Relaxed structures: amorphous Zn58Ga24Mg18 oxide

A learned potential made each cell by melting and quenching, and DFT then relaxed it at 0 K.

A cell of the glass, with its volume free (Ga12Mg9O55Zn28), relaxed in r2SCAN+rVV10:
104
Lattice="10.6666 0 0 0 10.6666 0 0 0 10.6666" pbc="T T T"
Mg 0.408 10.376 0.088
Zn 7.964 9.751 0.188
O 3.45 4.311 0.312
Zn 0.036 2.714 0.358
Ga 5.322 4.545 0.396
O 0.543 6.267 0.567
Mg 5.443 7.599 0.569
O 7.482 0.889 0.747
Zn 8.848 7.237 0.728
O 4.416 1.237 0.772
Zn 1.237 8.005 0.789
O 9.865 8.917 0.778
O 7.165 8.322 1.201
O 6.648 3.457 1.259
Zn 1.912 5.167 1.338
O 10.469 0.998 1.389
Zn 3.146 2.611 1.41
Zn 3.302 10.32 1.362
Ga 8.352 4.07 1.687
O 4.467 8.807 1.818
O 1.227 3.381 1.896
O 8.423 5.842 1.996
O 5.428 5.919 2.005
Mg 5.806 1.802 2.153
Zn 8.698 0.76 2.373
O 1.522 8.958 2.594
O 2.51 0.897 2.75
Ga 0.877 1.74 2.721
O 8.809 2.701 2.728
Zn 6.208 9.278 2.678
Zn 10.235 8.737 2.819
O 4.461 3.166 2.902
Zn 3.166 7.8 2.851
O 2.535 5.998 2.969
Ga 6.954 6.298 3.027
Zn 4.195 5.028 3.441
O 6.193 0.38 3.53
O 9.1 10.072 3.752
O 10.318 7.1 3.902
O 6.755 7.855 4.04
Mg 2.221 10.097 4.228
Mg 1.104 5.497 4.287
O 0.263 1.786 4.423
Zn 3.61 2.309 4.362
Mg 9.363 3.02 4.466
O 3.605 8.69 4.546
O 7.195 5.289 4.621
Zn 4.874 10.104 4.882
O 2.44 3.946 4.985
O 10.302 4.502 5.185
Zn 7.988 8.945 5.2
Mg 10.178 0.28 5.306
O 3.434 0.675 5.281
O 4.382 5.794 5.335
Zn 7.128 0.719 5.443
Ga 0.085 7.822 5.506
O 7.967 2.368 5.605
Zn 6.069 6.758 5.608
O 0.819 9.517 5.635
Zn 8.857 5.623 5.74
Zn 6.625 3.789 5.822
Zn 3.281 7.385 5.834
Zn 0.993 3.159 5.964
O 1.433 6.599 5.984
O 4.946 2.994 6.091
O 6.312 9.73 6.08
Ga 3.647 4.286 6.433
O 9.034 7.539 6.388
O 8.793 10.41 6.451
Zn 3.958 1.303 7.053
O 10.572 2.055 7.111
O 7.917 4.633 7.232
Zn 8.855 2.97 7.373
O 2.64 2.841 7.516
O 6.146 7.107 7.487
Zn 1.193 9.459 7.64
O 3.001 7.865 7.796
O 2.431 0.174 7.943
Ga 1.628 6.486 7.88
O 3.501 5.377 8.001
Mg 6.141 9.276 8.017
Ga 8.956 0.2 8.19
O 5.078 0.3 8.326
Ga 1.244 1.554 8.326
Ga 9.142 7.85 8.276
O 0.321 7.869 8.296
Ga 4.566 6.892 8.543
O 0.899 4.971 8.6
Mg 7.056 5.635 8.63
O 8.14 1.734 8.708
O 10.627 0.056 8.912
O 8.057 9.301 8.875
Zn 3.493 9.692 9.142
Zn 2.541 3.945 9.219
O 8.642 6.523 9.477
O 4.964 8.484 9.511
O 5.926 3.283 9.559
Zn 5.004 1.568 9.67
Zn 10.183 5.331 9.824
O 1.548 2.294 9.981
O 5.636 6.012 9.955
Ga 7.491 2.456 10.28
O 9.073 3.703 10.617
O 2.158 9.507 10.609

A cell of the glass, with its volume free (Ga12Mg8O54Zn28), relaxed in r2SCAN+rVV10:
102
Lattice="10.7329 0 0 0 10.7329 0 0 0 10.7329" pbc="T T T"
Zn 3.942 6.668 0.14
O 10.448 6.595 0.378
O 5.419 2.388 0.455
O 8.012 4.694 0.467
O 1.685 8.868 0.467
O 0.097 0.933 0.619
O 2.933 1.08 0.604
Zn 6.013 4.263 0.644
O 0.438 3.733 0.681
Ga 6.304 8.577 0.728
Zn 7.038 1.373 0.838
Ga 8.788 6.225 1.193
Zn 8.816 9.479 1.336
O 6.8 10.238 1.342
O 7.845 7.743 1.371
O 4.752 7.863 1.372
Zn 1.649 10.557 1.353
Zn 1.906 4.604 1.622
Zn 1.178 7.373 1.657
Mg 9.463 3.686 1.794
Zn 4.092 1.94 1.933
O 8.234 2.163 2.195
Zn 10.03 1.148 2.553
O 5.871 4.384 2.555
O 2.474 6.235 2.685
O 2.925 3.308 2.765
O 9.016 5.418 2.839
O 1.063 0.168 3.141
O 9.021 10.241 3.053
Zn 6.651 2.68 3.214
Zn 4.042 4.849 3.177
Zn 4.906 7.55 3.218
O 5.301 1.273 3.323
Mg 6.909 10.4 3.325
O 0.268 7.79 3.378
O 10.469 2.946 3.494
Zn 7.05 5.293 3.844
O 6.204 8.691 3.974
Zn 10.56 9.564 4.104
Zn 1.55 3.242 4.207
Mg 9.523 6.758 4.192
O 5.024 6.041 4.386
Zn 2.233 0.55 4.499
Zn 1.582 6.743 4.509
O 7.477 3.491 4.808
Ga 9.232 2.888 4.88
O 2.117 4.855 5.134
O 6.802 0.367 5.219
Ga 5.087 1.014 5.198
O 7.842 6.414 5.197
O 3.719 10.541 5.371
Ga 7.02 8.045 5.457
O 9.572 1.185 5.559
O 8.763 8.913 5.591
O 1.792 1.998 5.806
Zn 3.798 5.712 5.758
O 10.543 6.502 5.86
O 0.736 9.794 5.936
Ga 8.345 10.669 6.025
O 2.687 7.473 6.13
O 4.854 2.539 6.229
O 9.842 3.861 6.346
Zn 0.774 4.866 6.535
Mg 2.591 9.404 6.486
Mg 6.503 3.577 6.556
Zn 0.442 0.854 6.677
Zn 10.466 8.239 6.765
Mg 8.86 5.786 6.901
Zn 3.152 2.393 7.131
O 6.224 8.191 7.158
O 7.714 2.431 7.556
O 7.085 5.152 7.647
O 4.07 5.518 7.605
Ga 2.511 6.761 7.894
O 8.139 10.373 7.865
Ga 9.471 2.932 7.963
O 9.027 7.436 8.145
O 1.481 5.281 8.234
Zn 5.69 6.391 8.276
O 3.026 10.172 8.278
O 10.559 1.466 8.438
O 1.029 8.103 8.409
Ga 7.693 8.645 8.409
Mg 4.906 9.308 8.456
Ga 7.133 1.06 8.605
O 5.479 0.434 8.795
O 9.652 4.502 8.867
O 2.902 2.654 9.02
O 3.638 7.742 9.133
Zn 3.519 4.483 9.25
Zn 7.789 4.772 9.349
Ga 2.267 9.038 9.485
O 6.332 8.434 9.637
Zn 10.267 7.874 9.669
Zn 4.212 1.397 9.849
Ga 9.777 0.535 9.901
Mg 0.516 5.085 9.941
O 8.209 1.505 10.036
O 5.263 5.383 10.021
O 9.326 9.495 10.196
Zn 1.482 2.271 10.623
O 2.492 5.424 10.684

A cell of the glass, with its volume free (Ga10Mg9O51Zn27), relaxed in r2SCAN+rVV10:
97
Lattice="10.5445 0 0 0 10.5445 0 0 0 10.5445" pbc="T T T"
Mg 3.162 8.036 0.083
O 4.456 1.717 0.538
Zn 10.338 5.488 0.496
Zn 0.563 8.904 0.83
O 6.888 9.645 0.755
O 3.483 4.458 0.88
Zn 2.688 0.834 0.987
Zn 4.957 5.809 0.997
Zn 8.384 0.168 1.178
O 0.978 6.912 1.159
O 2.418 9.495 1.206
Zn 7.688 3.285 1.256
Zn 1.677 3.558 1.47
O 4.432 7.548 1.489
Ga 4.571 3.141 1.687
O 8.995 4.766 1.712
Zn 7.494 5.982 1.719
O 6.054 4.338 1.977
Zn 5.938 8.699 2.077
O 9.963 9.803 2.065
O 7.974 1.725 2.279
O 2.1 1.969 2.42
O 7.417 7.539 2.804
Ga 1.262 6.381 2.894
Zn 3.162 8.906 2.877
Zn 9.17 8.291 2.981
O 1.234 4.533 3.094
O 4.904 9.608 3.442
O 4.538 2.721 3.507
Mg 9.797 4.668 3.611
O 10.143 6.677 3.711
Zn 5.237 0.929 3.765
O 2.597 7.232 3.824
Zn 0.142 10.524 3.798
Ga 8.215 2.092 4.042
Mg 2.538 3.189 4.033
Zn 5.933 4.054 4.181
O 7.958 3.917 4.348
O 1.927 9.904 4.44
O 5.582 5.945 4.509
Zn 7.01 7.216 4.624
O 9.455 9.198 4.729
O 9.781 1.447 4.763
O 6.893 1.134 4.944
Ga 3.857 6.304 4.885
O 3.064 4.728 5.353
Zn 5.018 9.149 5.374
Zn 9.929 7.531 5.543
O 10.338 4.303 5.579
Ga 2.646 0.497 5.726
O 4.486 0.472 5.654
O 2.097 2.214 5.765
Zn 1.981 8.405 5.761
Zn 8.347 10.381 5.786
O 6.828 8.851 5.861
O 5.444 3.373 6.143
Mg 8.536 4.72 6.072
O 8.278 6.636 6.089
O 3.832 7.766 6.094
Mg 0.153 2.454 6.185
Zn 1.371 5.23 6.197
Ga 5.816 1.523 6.599
O 0.889 7.097 6.658
Mg 3.419 3.299 7.003
Ga 7.22 7.66 7.239
O 2.312 9.961 7.232
Ga 5.794 4.706 7.44
O 9.844 10.279 7.364
O 7.352 0.929 7.579
O 5.793 6.552 7.631
O 7.594 4.35 7.682
O 1.876 4.248 7.836
O 4.535 1.606 8.014
O 9.995 2.586 8.022
Zn 4.033 7.406 8.04
Ga 0.834 10.126 8.38
Zn 8.122 2.52 8.507
Zn 0.086 4.329 8.482
O 4.494 4.228 8.631
Ga 8.469 10.294 8.634
Zn 0.759 7.042 8.656
O 7.71 8.622 8.692
Mg 3.599 0.085 8.752
O 9.703 5.847 9.192
O 2.651 6.701 9.233
O 4.423 8.912 9.273
Zn 7.748 5.294 9.426
O 1.778 0.799 9.522
Zn 5.285 2.6 9.54
Mg 2.805 4.761 9.515
O 0.479 8.73 9.481
Mg 0.202 1.956 9.766
O 9.142 0.785 10.003
O 7.116 3.282 9.985
Zn 6.22 8.396 10.007
O 0.758 3.776 10.391
O 6.648 6.415 10.525

A cell of the glass, with its volume free (Ga12Mg8O53Zn27), relaxed in r2SCAN+rVV10:
100
Lattice="10.572 0 0 0 10.572 0 0 0 10.572" pbc="T T T"
O 2.555 0.9 0.098
Zn 0.667 0.856 0.33
O 3.552 8.14 0.312
O 9.857 4.043 0.378
Ga 10.374 8.124 0.374
O 6.789 2.918 0.627
O 4.738 5.555 0.707
Zn 2.956 2.678 0.819
O 7.974 0.568 0.899
Zn 8.712 2.444 1.002
Zn 2.632 9.678 0.995
Mg 1.19 5.394 1.139
Ga 6.109 1.164 1.182
O 0.647 9.582 1.17
O 8.908 8.486 1.65
Ga 8.96 5.128 1.701
O 7.222 5.673 1.725
Ga 4.012 6.988 1.664
Mg 5.74 4.159 1.795
O 10.365 1.509 1.895
O 4.555 2.454 1.871
Zn 7.114 7.757 1.856
Mg 9.394 10.37 2.085
O 1.703 3.64 2.32
O 10.339 6.203 2.276
O 2.552 6.208 2.457
O 8.955 3.611 2.818
O 5.402 7.57 2.834
O 3.287 9.985 2.771
O 5.982 0.284 2.972
Ga 0.144 2.905 3.025
Zn 3.982 1.141 3.15
Zn 9.545 7.763 3.333
Mg 3.133 4.561 3.397
O 5.12 4.55 3.675
Zn 4.885 9.219 3.716
O 8.901 0.184 3.982
Zn 0.987 6.234 3.961
Mg 6.24 6.223 4.201
Zn 2.151 9.346 4.179
O 7.946 7.377 4.274
O 0.624 8.177 4.344
Ga 7.138 0.659 4.367
O 1.485 0.524 4.837
Zn 8.556 3.773 4.771
O 3.987 1.941 4.903
O 6.999 2.429 4.9
O 10.353 2.642 4.914
Ga 5.345 3.249 5.018
O 10.029 5.321 4.994
Ga 10.254 0.769 5.113
O 2.272 5.202 5.085
O 3.768 9.081 5.331
O 7.397 5.098 5.652
Ga 8.692 6.484 5.776
O 5.123 6.679 5.833
O 6.54 10.211 5.802
Ga 2.589 1.405 6.055
Mg 0.705 4.253 6.117
Ga 3.598 5.738 6.248
Zn 0.34 8.431 6.221
O 4.698 4.172 6.485
Zn 5.608 8.429 6.459
O 9.943 10.266 6.601
Zn 8.154 9.526 6.809
O 2.036 2.971 6.877
O 7.441 7.71 7.044
Zn 6.257 5.447 7.137
O 9.951 7.008 7.089
Zn 3.148 9.172 7.182
Zn 5.921 0.51 7.499
O 2.643 0.476 7.648
O 1.474 8.529 7.792
Zn 3.724 3.288 7.913
O 2.956 6.041 7.94
O 0.241 4.57 8.09
O 4.88 9.403 8.08
O 7.621 0.094 8.368
O 5.095 2.004 8.374
Zn 1.09 6.577 8.39
Zn 0.539 10.143 8.355
O 8.204 3.241 8.511
Zn 8.844 1.486 8.579
Zn 8.702 7.523 8.557
Zn 1.196 2.954 8.712
O 5.762 5.052 8.904
O 0.105 1.357 9.099
Mg 3.871 0.681 9.238
Ga 9.345 4.545 9.189
Zn 6.395 3.187 9.254
Zn 3.861 5.427 9.536
O 9.606 9.023 9.465
O 2.766 3.689 9.729
O 8.43 6.022 9.675
Zn 5.082 8.847 9.95
Zn 7.772 9.724 10.113
O 0.759 6.696 10.306
Mg 6.609 6.087 10.351
O 6.734 8.065 10.483
O 5.237 0.139 10.552

A cell of the glass, with its volume free (Ga12Mg9O55Zn28), relaxed in r2SCAN+rVV10:
104
Lattice="10.8349 0 0 0 10.8349 0 0 0 10.8349" pbc="T T T"
Zn 7.243 3.377 0.2
O 10.531 1.476 0.407
Zn 4.556 5.39 0.537
Zn 6.056 0.595 0.622
O 7.806 1.4 0.552
Zn 4.217 2.708 0.673
O 2.152 3.309 0.69
Zn 7.349 6.075 0.726
O 8.556 7.808 0.695
O 5.638 6.954 0.914
Zn 10.109 6.713 1.065
Mg 1.577 5.253 1.185
O 6.223 9.636 1.336
Ga 0.41 9.458 1.417
Zn 1.333 1.752 1.495
O 1.08 7.691 1.504
Zn 3.768 10.26 1.625
O 7.733 4.522 1.718
O 1.833 10.641 1.715
Ga 9.259 1.123 1.751
O 4.49 1.205 1.935
O 9.64 10.151 1.985
Mg 7.967 9.204 2.112
O 10.6 5.243 2.201
O 4.751 4.259 2.251
Zn 5.568 8.057 2.473
O 8.846 2.276 3.101
Zn 6.517 3.925 3.113
Zn 9.231 4.193 3.125
O 3.935 8.798 3.141
O 2.323 5.847 3.162
Mg 2.231 7.8 3.159
O 0.754 1.625 3.357
O 7.161 7.893 3.624
Zn 1.667 0.004 3.741
Ga 3.684 4.728 3.657
Zn 4.406 1.658 3.796
O 0.868 9.097 3.771
Zn 0.457 5.776 3.931
O 7.599 10.703 3.89
O 6.162 2.397 4.372
O 3.088 3.127 4.353
Ga 7.916 1.564 4.545
O 7.855 4.683 4.54
O 3.363 0.205 4.747
Ga 1.26 2.759 4.66
Zn 6.78 6.258 4.812
O 0.098 4.13 4.899
Ga 7.348 9.244 4.944
Ga 4.123 9.363 4.946
O 4.913 5.336 4.955
Ga 10.76 8.693 5.24
O 10.589 6.865 5.39
O 3.001 8.052 5.67
O 8.973 9.04 5.834
O 5.727 9.316 5.83
Zn 5.435 3.423 5.89
O 8.784 2.09 6.101
Zn 3.829 6.337 6.237
O 1.408 2.002 6.376
Zn 8.186 3.937 6.422
Zn 0.392 5.191 6.567
O 7.072 6.935 6.599
Zn 3.04 0.826 6.656
Mg 8.987 7.036 6.707
O 0.652 9.5 6.738
O 2.259 5.317 6.831
O 4.281 2.28 6.966
Zn 2.73 3.466 7.035
Zn 10.453 2.039 7.217
Ga 2.263 8.76 7.287
O 6.45 3.909 7.441
O 9.464 5.209 7.361
Zn 5.781 8.237 7.491
Zn 9.639 9.891 7.53
O 3.47 10.075 7.658
O 4.663 6.644 8.003
Zn 6.421 5.675 8.164
O 9.364 8.13 8.368
O 9.874 0.623 8.489
O 1.967 7.574 8.648
O 0.249 3.401 8.682
Mg 5.085 2.927 8.761
Mg 2.985 5.837 8.819
O 3.208 3.859 8.933
O 6.624 8.872 9.135
Ga 9.677 4.696 9.171
Zn 0.133 7.594 9.233
Mg 3.672 0.047 9.438
O 2.085 1.172 9.443
O 8.47 3.429 9.574
O 7.701 6.068 9.586
Zn 0.522 0.183 9.747
Ga 1.774 2.968 9.675
Ga 8.072 7.879 9.668
Mg 9.085 1.69 9.882
O 4.993 1.332 10.006
O 10.7 5.891 10.18
O 0.529 9.227 10.361
O 5.479 3.933 10.485
Mg 2.304 8.009 10.646
Zn 5.448 8.588 10.615
O 3.696 9.361 10.711
O 2.885 6.119 10.816

A cell of the glass, with its volume free (Ga10Mg9O51Zn27), relaxed in r2SCAN+rVV10:
97
Lattice="10.5473 0 0 0 10.5473 0 0 0 10.5473" pbc="T T T"
Zn 6.181 2.786 0.097
O 5.157 4.45 0.156
O 7.586 6.588 0.315
Mg 0.932 5.791 0.355
Ga 3.807 0.407 0.704
O 7.915 2.049 0.71
O 2.792 6.448 0.654
O 10.159 4.433 0.891
Mg 1.333 2.774 1.097
Zn 10.129 8.537 1.133
O 3.815 9.194 1.196
O 5.193 1.515 1.321
Ga 4.01 5.261 1.374
O 2.524 1.227 1.809
Ga 8.985 3.29 1.781
O 0.427 7.047 1.799
O 6.776 9.37 1.861
Zn 6.873 0.827 2.029
O 2.803 3.979 2.052
Mg 6.98 5.998 2.114
O 10.387 2.113 2.168
Zn 2.277 7.556 2.31
O 9.531 9.809 2.425
O 7.572 4.21 2.507
O 5.047 6.392 2.458
Zn 5.077 8.515 2.511
Zn 4.002 2.471 2.608
Ga 8.087 8.908 3.181
Ga 9.735 0.845 3.302
Zn 9.815 6.376 3.303
O 8.02 7.104 3.257
Zn 2.008 0.221 3.411
O 7.992 1.474 3.469
Zn 1.647 4.59 3.597
O 2.26 8.895 3.648
O 10.27 4.556 3.871
O 2.576 6.291 4.046
O 5.23 2.569 4.128
Zn 6.752 3.787 4.181
O 5.029 8.468 4.466
Mg 4.552 6.511 4.568
O 10.304 7.746 4.609
O 0.4 0.702 4.687
O 3.236 0.785 4.899
O 8.039 9.565 4.886
O 2.446 3.464 4.965
Ga 1.483 7.541 4.982
O 5.956 5.28 5.115
Zn 7.481 1.255 5.251
Zn 3.606 9.498 5.292
Ga 3.929 2.39 5.389
Ga 9.49 4.167 5.496
Zn 6.291 9.254 5.715
Zn 1.204 2.111 5.825
O 7.935 3.139 5.809
Mg 8.867 7.901 5.872
O 8.848 5.816 6.207
Zn 2.685 4.882 6.335
O 2.037 8.804 6.292
Zn 0.488 10.085 6.308
Ga 6.999 5.859 6.479
O 1.228 6.128 6.584
O 6.694 0.425 6.724
O 0.172 3.478 6.705
O 3.944 6.457 6.779
O 6.958 7.707 6.801
O 3.698 3.079 7.154
O 9.72 9.052 7.269
O 4.562 9.642 7.335
O 1.579 0.913 7.403
Zn 2.351 7.293 7.637
Zn 10.279 5.456 7.691
Zn 5.165 7.738 7.696
Zn 8.295 10.257 7.709
Zn 7.871 2.881 7.898
Zn 5.188 3.833 7.931
Zn 2.729 10.001 8.025
O 6.484 5.109 8.078
Ga 5.589 0.428 8.361
O 9.095 1.368 8.431
Mg 2.673 2.09 8.558
O 6.103 2.283 8.705
Zn 10.474 2.745 8.663
O 9.062 4.182 8.717
Zn 10.501 8.38 8.943
O 2.043 8.512 9.103
O 10.522 6.485 9.346
O 6.95 10.179 9.342
O 3.844 0.689 9.398
O 5.329 7.689 9.623
O 1.494 2.977 9.732
Zn 6.092 5.916 9.786
Mg 8.571 0.587 10.139
Zn 8.946 5.436 10.16
O 9.244 9.245 10.21
Mg 3.536 7.99 10.268
Mg 7.121 8.535 10.425
